Relaxed crystal structures

LiZr3Te6 (P-3m1), relaxed in r2SCAN+D4:
{"group": "P-3m1", "cell": {"a": 4.007, "c": 20.701}, "sites": [["Li", "1a", 0, 0, 0], ["Zr", "1b", 0, 0, 0.5], ["Zr", "2c", 0, 0, 0.1739], ["Te", "2d", "1/3", "2/3", 0.0855], ["Te", "2d", "1/3", "2/3", 0.4149], ["Te", "2d", "1/3", "2/3", 0.7424]]}

ZrNbTe4 (C2/m), relaxed in r2SCAN+D4:
{"group": "C2/m", "cell": {"a": 15.243, "b": 3.834, "c": 6.657, "beta": 115.67}, "sites": [["Zr", "2a", 0, 0, 0], ["Nb", "2d", 0, 0.5, 0.5], ["Te", "4i", 0.1298, 0, 0.7894], ["Te", "4i", 0.3681, 0, 0.6958]]}

ZrTaTe4 (P-3m1), relaxed in r2SCAN+D4:
{"group": "P-3m1", "cell": {"a": 3.842, "c": 13.776}, "sites": [["Zr", "1a", 0, 0, 0], ["Ta", "1b", 0, 0, 0.5], ["Te", "2d", "1/3", "2/3", 0.1336], ["Te", "2d", "1/3", "2/3", 0.626]]}

ZrNb2Te6 (C2/m), relaxed in r2SCAN+D4:
{"group": "C2/m", "cell": {"a": 15.062, "b": 3.753, "c": 9.588, "beta": 108.94}, "sites": [["Zr", "2a", 0, 0, 0], ["Nb", "4i", 0.3529, 0, 0.698], ["Te", "4i", 0.0129, 0, 0.3112], ["Te", "4i", 0.2977, 0, 0.3769], ["Te", "4i", 0.3501, 0, 0.9802]]}

ZrNb2Te6 (C2/m), no spin, relaxed in r2SCAN+D4:
{"group": "C2/m", "cell": {"a": 15.179, "b": 3.784, "c": 9.569, "beta": 110.98}, "sites": [["Zr", "2a", 0, 0, 0], ["Nb", "4i", 0.3239, 0, 0.648], ["Te", "4i", 0.0301, 0, 0.3157], ["Te", "4i", 0.3127, 0, 0.354], ["Te", "4i", 0.3523, 0, 0.965]]}

ZrNb2Te6 (P-31m), no spin, relaxed in r2SCAN+D4:
{"group": "P-31m", "cell": {"a": 6.558, "c": 6.876}, "sites": [["Zr", "1a", 0, 0, 0], ["Nb", "2c", "1/3", "2/3", 0], ["Te", "6k", 0.34, 0, 0.2625]]}

NbTe2 (P-3m1), no spin, relaxed in r2SCAN+D4:
{"group": "P-3m1", "cell": {"a": 3.7, "c": 6.956}, "sites": [["Nb", "1a", 0, 0, 0], ["Te", "2d", "1/3", "2/3", 0.2604]]}
